Relaxed structures from a DFT study of GeH4 adsorbed on bare Mo(110)

They can include metastable forms and reference structures, such as a clean host or a free molecule. Learned potentials proposed many of the starting structures, and made any amorphous part.

A slab (GeH4Mo64), relaxed in r2SCAN+rVV10 with the first 32 atoms held:
69
Lattice="10.8912 0 0 -3.6304 10.2683 0 0 0 24" pbc="T T F"
Mo 0.908 1.284 5
Mo 3.63 1.284 5
Mo 6.353 1.284 5
Mo 9.076 1.284 5
Mo 0 3.851 5
Mo 2.723 3.851 5
Mo 5.446 3.851 5
Mo 8.168 3.851 5
Mo -0.908 6.418 5
Mo 1.815 6.418 5
Mo 4.538 6.418 5
Mo 7.261 6.418 5
Mo -1.815 8.985 5
Mo 0.908 8.985 5
Mo 3.63 8.985 5
Mo 6.353 8.985 5
Mo 0 0 7.223
Mo 2.723 0 7.223
Mo 5.446 0 7.223
Mo 8.168 0 7.223
Mo -0.908 2.567 7.223
Mo 1.815 2.567 7.223
Mo 4.538 2.567 7.223
Mo 7.261 2.567 7.223
Mo -1.815 5.134 7.223
Mo 0.908 5.134 7.223
Mo 3.63 5.134 7.223
Mo 6.353 5.134 7.223
Mo -2.723 7.701 7.223
Mo 0 7.701 7.223
Mo 2.723 7.701 7.223
Mo 5.446 7.701 7.223
Mo 3.634 1.272 9.443
Mo 6.352 1.282 9.447
Mo -0.019 3.845 9.437
Mo 2.708 3.831 9.436
Mo -0.908 6.417 9.44
Mo -1.797 8.987 9.44
Mo 6.376 9.009 9.418
Mo 0.909 1.286 9.453
Mo 9.07 1.285 9.456
Mo 5.435 3.855 9.472
Mo 8.156 3.857 9.458
Mo 1.814 6.411 9.46
Mo 4.528 6.418 9.473
Mo 7.259 6.421 9.459
Mo 0.923 8.974 9.457
Mo 3.638 8.985 9.463
Mo -0.005 0.022 11.569
Mo 8.161 0.001 11.595
Mo 4.554 2.546 11.603
Mo -0.904 2.568 11.585
Mo 1.816 2.566 11.572
Mo 7.275 2.568 11.586
Mo 0.86 5.12 11.582
Mo 9.068 5.122 11.591
Mo -2.679 7.695 11.585
Mo -0.005 7.711 11.595
Mo 5.519 7.784 11.617
Mo -0.896 10.262 11.57
Mo 1.829 10.263 11.594
Mo 3.585 5.075 11.667
Mo 6.343 5.128 11.7
Mo 2.705 7.707 11.704
H 2.159 6.027 12.678
H 6.843 6.887 12.705
H 4.835 4.106 12.754
Ge 4.414 6.693 13.521
H 4.542 6.288 14.989

A slab (GeH4Mo64), relaxed in r2SCAN+rVV10 with the first 32 atoms held:
69
Lattice="10.8912 0 0 -3.6304 10.2683 0 0 0 24" pbc="T T F"
Mo 0.908 1.284 5
Mo 3.63 1.284 5
Mo 6.353 1.284 5
Mo 9.076 1.284 5
Mo 0 3.851 5
Mo 2.723 3.851 5
Mo 5.446 3.851 5
Mo 8.168 3.851 5
Mo -0.908 6.418 5
Mo 1.815 6.418 5
Mo 4.538 6.418 5
Mo 7.261 6.418 5
Mo -1.815 8.985 5
Mo 0.908 8.985 5
Mo 3.63 8.985 5
Mo 6.353 8.985 5
Mo 0 0 7.223
Mo 2.723 0 7.223
Mo 5.446 0 7.223
Mo 8.168 0 7.223
Mo -0.908 2.567 7.223
Mo 1.815 2.567 7.223
Mo 4.538 2.567 7.223
Mo 7.261 2.567 7.223
Mo -1.815 5.134 7.223
Mo 0.908 5.134 7.223
Mo 3.63 5.134 7.223
Mo 6.353 5.134 7.223
Mo -2.723 7.701 7.223
Mo 0 7.701 7.223
Mo 2.723 7.701 7.223
Mo 5.446 7.701 7.223
Mo 3.631 1.289 9.438
Mo 9.066 1.29 9.445
Mo -0.016 3.826 9.422
Mo 1.809 6.422 9.442
Mo 7.255 6.415 9.438
Mo 3.648 9.008 9.422
Mo 0.912 1.279 9.459
Mo 6.347 1.293 9.456
Mo 2.719 3.849 9.463
Mo 5.433 3.859 9.462
Mo 8.157 3.853 9.456
Mo -0.907 6.416 9.462
Mo 4.538 6.421 9.463
Mo -1.802 8.975 9.463
Mo 0.909 8.985 9.462
Mo 6.359 8.982 9.459
Mo 5.407 0.019 11.579
Mo 8.149 0.026 11.587
Mo 10.87 0.015 11.577
Mo 1.837 2.533 11.602
Mo 4.503 2.581 11.585
Mo 7.26 2.568 11.595
Mo 9.953 2.576 11.587
Mo 0.862 5.084 11.622
Mo 6.328 5.161 11.585
Mo 9.045 5.165 11.579
Mo -2.712 7.71 11.618
Mo 5.485 7.691 11.602
Mo 2.754 7.761 11.622
Mo -0.913 10.255 11.618
Mo 3.625 5.138 11.657
Mo 0.032 7.678 11.704
H 0.508 3.458 12.688
H 4.169 8.636 12.688
H -1.301 8.621 12.75
Ge 1.757 6.458 13.512
H 1.853 6.393 15.038

A slab (GeH4Mo64), relaxed in rev-vdW-DF2 with the first 32 atoms held:
69
Lattice="10.9054 0 0 -3.6351 10.2817 0 0 0 24.0312" pbc="T T F"
Mo 0.909 1.286 5.007
Mo 3.635 1.286 5.007
Mo 6.361 1.286 5.007
Mo 9.088 1.286 5.007
Mo 0 3.856 5.007
Mo 2.727 3.856 5.007
Mo 5.453 3.856 5.007
Mo 8.179 3.856 5.007
Mo -0.909 6.426 5.007
Mo 1.817 6.426 5.007
Mo 4.544 6.426 5.007
Mo 7.27 6.426 5.007
Mo -1.817 8.997 5.007
Mo 0.909 8.997 5.007
Mo 3.635 8.997 5.007
Mo 6.361 8.997 5.007
Mo 0 0 7.232
Mo 2.727 0 7.232
Mo 5.453 0 7.232
Mo 8.179 0 7.232
Mo -0.909 2.57 7.232
Mo 1.817 2.57 7.232
Mo 4.544 2.57 7.232
Mo 7.27 2.57 7.232
Mo -1.817 5.141 7.232
Mo 0.909 5.141 7.232
Mo 3.635 5.141 7.232
Mo 6.361 5.141 7.232
Mo -2.727 7.711 7.232
Mo 0 7.711 7.232
Mo 2.727 7.711 7.232
Mo 5.453 7.711 7.232
Mo 3.635 1.291 9.448
Mo -0.015 3.831 9.432
Mo 7.265 6.424 9.448
Mo 3.653 9.019 9.432
Mo 0.914 1.281 9.469
Mo 6.355 1.294 9.467
Mo 9.078 1.292 9.456
Mo 2.724 3.853 9.473
Mo 5.441 3.864 9.474
Mo 8.168 3.859 9.467
Mo -0.907 6.426 9.473
Mo 1.811 6.431 9.451
Mo 4.545 6.429 9.473
Mo -1.803 8.986 9.474
Mo 0.91 8.995 9.473
Mo 6.367 8.993 9.47
Mo 5.414 0.021 11.59
Mo 8.159 0.026 11.602
Mo 10.884 0.015 11.588
Mo 1.844 2.533 11.615
Mo 4.511 2.585 11.602
Mo 7.268 2.572 11.609
Mo 9.966 2.58 11.602
Mo 0.862 5.091 11.63
Mo 6.336 5.166 11.602
Mo 9.055 5.17 11.59
Mo -2.717 7.721 11.633
Mo 5.496 7.698 11.615
Mo 2.757 7.771 11.63
Mo -0.915 10.27 11.633
Mo 3.63 5.144 11.667
Mo 0.03 7.689 11.713
H 0.52 3.46 12.712
H 4.18 8.638 12.712
H -1.293 8.625 12.778
Ge 1.76 6.466 13.54
H 1.854 6.402 15.085

A slab (GeH4Mo64), relaxed in vdW-DF2 with the first 32 atoms held:
69
Lattice="11.1831 0 0 -3.7277 10.5435 0 0 0 24.6432" pbc="T T F"
Mo 0.932 1.318 5.134
Mo 3.727 1.318 5.134
Mo 6.523 1.318 5.134
Mo 9.319 1.318 5.134
Mo 0 3.954 5.134
Mo 2.796 3.954 5.134
Mo 5.592 3.954 5.134
Mo 8.387 3.954 5.134
Mo -0.932 6.59 5.134
Mo 1.864 6.59 5.134
Mo 4.66 6.59 5.134
Mo 7.456 6.59 5.134
Mo -1.864 9.226 5.134
Mo 0.932 9.226 5.134
Mo 3.727 9.226 5.134
Mo 6.523 9.226 5.134
Mo 0 0 7.417
Mo 2.796 0 7.417
Mo 5.592 0 7.417
Mo 8.387 0 7.417
Mo -0.932 2.636 7.417
Mo 1.864 2.636 7.417
Mo 4.66 2.636 7.417
Mo 7.456 2.636 7.417
Mo -1.864 5.272 7.417
Mo 0.932 5.272 7.417
Mo 3.727 5.272 7.417
Mo 6.523 5.272 7.417
Mo -2.796 7.907 7.417
Mo 0 7.907 7.417
Mo 2.796 7.907 7.417
Mo 5.592 7.907 7.417
Mo 0.936 1.314 9.715
Mo 3.726 1.325 9.689
Mo 6.517 1.329 9.711
Mo 9.306 1.327 9.699
Mo -0.016 3.928 9.675
Mo 2.79 3.953 9.719
Mo 5.578 3.963 9.718
Mo 8.375 3.957 9.711
Mo -0.93 6.588 9.718
Mo 1.856 6.595 9.704
Mo 4.658 6.595 9.719
Mo 7.449 6.588 9.689
Mo -1.847 9.213 9.721
Mo 0.934 9.223 9.718
Mo 3.747 9.249 9.675
Mo 6.529 9.222 9.715
Mo 5.546 0.025 11.88
Mo 8.364 0.03 11.902
Mo 11.15 0.023 11.879
Mo 1.899 2.591 11.909
Mo 7.462 2.631 11.906
Mo 10.215 2.647 11.901
Mo 4.619 2.655 11.901
Mo 0.88 5.226 11.945
Mo 6.492 5.303 11.901
Mo 9.28 5.306 11.88
Mo -2.789 7.919 11.934
Mo 5.645 7.889 11.909
Mo 2.821 7.972 11.945
Mo -0.941 10.533 11.934
Mo 3.731 5.269 11.963
Mo 0.038 7.881 12.012
H 0.55 3.523 13.002
H 4.316 8.85 13.002
H -1.31 8.833 13.072
Ge 1.813 6.626 13.896
H 1.905 6.562 15.451

A slab (GeH4Mo64), relaxed in RPBE with the first 32 atoms held:
69
Lattice="10.9969 0 0 -3.6656 10.3679 0 0 0 24.2328" pbc="T T F"
Mo 0.917 1.297 5.049
Mo 3.665 1.297 5.049
Mo 6.415 1.297 5.049
Mo 9.164 1.297 5.049
Mo 0 3.888 5.049
Mo 2.749 3.888 5.049
Mo 5.499 3.888 5.049
Mo 8.247 3.888 5.049
Mo -0.917 6.48 5.049
Mo 1.833 6.48 5.049
Mo 4.582 6.48 5.049
Mo 7.331 6.48 5.049
Mo -1.833 9.072 5.049
Mo 0.917 9.072 5.049
Mo 3.665 9.072 5.049
Mo 6.415 9.072 5.049
Mo 0 0 7.293
Mo 2.749 0 7.293
Mo 5.499 0 7.293
Mo 8.247 0 7.293
Mo -0.917 2.592 7.293
Mo 1.833 2.592 7.293
Mo 4.582 2.592 7.293
Mo 7.331 2.592 7.293
Mo -1.833 5.184 7.293
Mo 0.917 5.184 7.293
Mo 3.665 5.184 7.293
Mo 6.415 5.184 7.293
Mo -2.749 7.776 7.293
Mo 0 7.776 7.293
Mo 2.749 7.776 7.293
Mo 5.499 7.776 7.293
Mo 3.665 1.302 9.531
Mo 6.409 1.306 9.55
Mo 9.154 1.303 9.538
Mo -0.016 3.862 9.513
Mo 8.236 3.89 9.55
Mo 1.826 6.485 9.534
Mo 7.325 6.478 9.531
Mo 3.684 9.095 9.513
Mo 0.921 1.291 9.552
Mo 2.745 3.885 9.556
Mo 5.485 3.897 9.557
Mo -0.915 6.478 9.556
Mo 4.583 6.484 9.556
Mo -1.817 9.061 9.557
Mo 0.919 9.071 9.556
Mo 6.421 9.069 9.552
Mo 5.46 0.018 11.685
Mo 8.229 0.024 11.694
Mo 10.976 0.014 11.682
Mo 1.855 2.557 11.71
Mo 4.546 2.607 11.694
Mo 7.33 2.592 11.7
Mo 10.051 2.601 11.693
Mo 0.871 5.135 11.732
Mo 6.388 5.212 11.694
Mo 9.134 5.213 11.685
Mo -2.738 7.786 11.728
Mo 2.78 7.835 11.732
Mo 5.539 7.766 11.71
Mo -0.923 10.354 11.728
Mo 3.66 5.187 11.765
Mo 0.03 7.754 11.814
H 0.525 3.489 12.802
H 4.216 8.709 12.802
H -1.3 8.695 12.869
Ge 1.772 6.522 13.655
H 1.868 6.457 15.203
